Relaxed surfaces of Zr2Mo2C3 (C2/m)

Miller indices refer to the conventional cell with roughly a = 10.8 Å, b = 3.2 Å, c = 5.4 Å, beta = 104.6°. A slab's termination, or an adsorbate's site, needn't be the most stable one. Unless it was free, the lattice is the bulk crystal's, which may come from another functional.

A (31-1) slab (12 C, 8 Mo and 8 Zr atoms), relaxed in RPBE:
28
Lattice="6.3933 0 0 2.4864 6.2226 0 0 0 22.5587" pbc="T T F"
C 2.818 3.05 7.72
C 6.084 3.13 7.658
C 2.541 6.212 7.67
Zr 4.563 1.437 7.812
Mo 1.166 1.728 7.787
Zr 4.382 4.699 7.825
Mo 7.728 4.518 8.05
Mo 5.968 3.166 9.867
Zr 0.302 0.051 10.131
C 4.765 1.478 10.076
C 4.417 4.609 10.085
C 7.614 4.568 10.119
Zr 2.874 2.906 10.159
Mo 6.041 6.021 10.339
Mo 4.363 4.649 12.22
Zr 5.043 1.541 12.4
Zr 7.616 4.396 12.428
C 2.789 6.102 12.44
C 3.152 2.969 12.483
C 5.987 6.06 12.474
Mo 1.949 1.28 12.692
Mo 2.676 6.151 14.509
Zr 3.354 3.01 14.747
Zr 6.021 5.97 14.734
C 5.099 1.396 14.839
Mo 6.751 2.719 14.771
C 1.834 1.317 14.9
C 7.862 4.457 14.889

A (31-1) slab with CO added as an adsorbate (13 C, 8 Mo, 1 O and 8 Zr atoms), relaxed in RPBE with the first 14 atoms held:
30
Lattice="6.3933 0 0 2.4864 6.2226 0 0 0 22.5587" pbc="T T F"
C 6.084 3.13 6.408
C 2.541 6.212 6.42
Mo 1.166 1.728 6.537
C 2.818 3.05 6.47
Zr 4.563 1.437 6.562
Zr 4.382 4.699 6.575
Mo 7.728 4.518 6.8
Mo 5.968 3.166 8.617
C 4.765 1.478 8.826
C 4.417 4.609 8.835
Zr 0.302 0.051 8.881
Zr 2.874 2.906 8.909
C 7.614 4.568 8.869
Mo 6.041 6.021 9.089
Mo 4.366 4.648 10.973
Zr 5.031 1.546 11.146
C 3.141 2.974 11.246
Zr 7.632 4.413 11.184
C 2.784 6.113 11.18
C 5.989 6.065 11.219
Mo 1.972 1.269 11.408
Mo 2.655 6.194 13.247
C 5.068 1.375 13.547
Zr 3.337 2.988 13.518
Zr 6.002 5.96 13.478
C 7.914 4.515 13.606
C 1.81 1.337 13.655
Mo 6.684 2.796 13.654
C 6.205 3.431 15.507
O 6.015 3.752 16.62

A (31-1) slab with CO added as an adsorbate (13 C, 8 Mo, 1 O and 8 Zr atoms), relaxed in RPBE with the first 14 atoms held:
30
Lattice="6.3933 0 0 2.4864 6.2226 0 0 0 22.5587" pbc="T T F"
C 6.084 3.13 6.408
C 2.541 6.212 6.42
Mo 1.166 1.728 6.537
C 2.818 3.05 6.47
Zr 4.563 1.437 6.562
Zr 4.382 4.699 6.575
Mo 7.728 4.518 6.8
Mo 5.968 3.166 8.617
C 4.765 1.478 8.826
C 4.417 4.609 8.835
Zr 0.302 0.051 8.881
Zr 2.874 2.906 8.909
C 7.614 4.568 8.869
Mo 6.041 6.021 9.089
Mo 4.364 4.647 10.969
Zr 5.033 1.545 11.144
C 3.138 2.968 11.242
Zr 7.625 4.409 11.19
C 2.786 6.116 11.178
C 5.987 6.06 11.228
Mo 1.987 1.255 11.428
Mo 2.655 6.205 13.239
C 5.073 1.38 13.547
Zr 3.329 2.98 13.51
Zr 6.021 5.94 13.541
C 1.814 1.333 13.649
C 7.96 4.513 13.592
Mo 6.657 2.804 13.67
C 5.98 3.958 15.13
O 5.717 4.871 15.878
